Hf2Te2H3F (Fmmm)

This crystal was built from HfTeF2 (P4/mmm; itself a randomly generated crystal) by replacing 75% of the F by H in an ordered pattern.

How was it computed?
PBEsol: plane-wave DFT (VASP), gave the structure
PET-MAD-S 1.6: machine-learned potential, relaxed for itself

Computing times, on virtual CPUs of a shared server
Method | k-points | One run
PBEsol (VASP) | 7×7×7 | 2.2 min on 2 CPUs
HSE06 (VASP) | 4×4×4 | 9.9 min on 4 CPUs
PET-MAD-S 1.6 | n/a | under 1 s on 1 CPU
One run is the wall time to compute the 8-atom cell from scratch, at fixed geometry with those k-points, plus any analysis of its bands, orbitals and charges, which differs between methods.

A machine-learned potential finds that this structure, once disturbed, distorts and gains at least 234 meV per atom. The density of states is a broadened average over interpolated bands, and can be 20% or more from the value at the Fermi level itself.

Where are the atoms?
data_Hf2Te2H3F
_symmetry_space_group_name_H-M 'Fmmm'
_symmetry_Int_Tables_number 69
_cell_length_a 7.836
_cell_length_b 8.057
_cell_length_c 10.831
_cell_angle_alpha 90
_cell_angle_beta 90
_cell_angle_gamma 90
loop_
_atom_site_label
_atom_site_fract_x
_atom_site_fract_y
_atom_site_fract_z
H1 0.25 0.25 0
H2 0 0 0.5
F1 0 0 0
Te1 0 0.25 0.25
Hf1 0 0.2535 0

What does the calculation predict?
Property | Method and value
Formation energy (eV/atom) | PBEsol gives −0.631, PET-MAD-S 1.6 gives −0.760
Volume per atom (Å³) | PBEsol gives 21.37, PET-MAD-S 1.6 gives 22.09
Bulk modulus (GPa) | PET-MAD-S 1.6 gives 59
Density of states within 0.4 eV of E_F (states/eV per atom) | PBEsol gives 0.28

It has no band gap in PBEsol, and the states at the Fermi level are mainly Hf d and Te p.

What is known of its stability?
At 0 K, PET-MAD-S 1.6 finds a vibration that is very soft or unstable.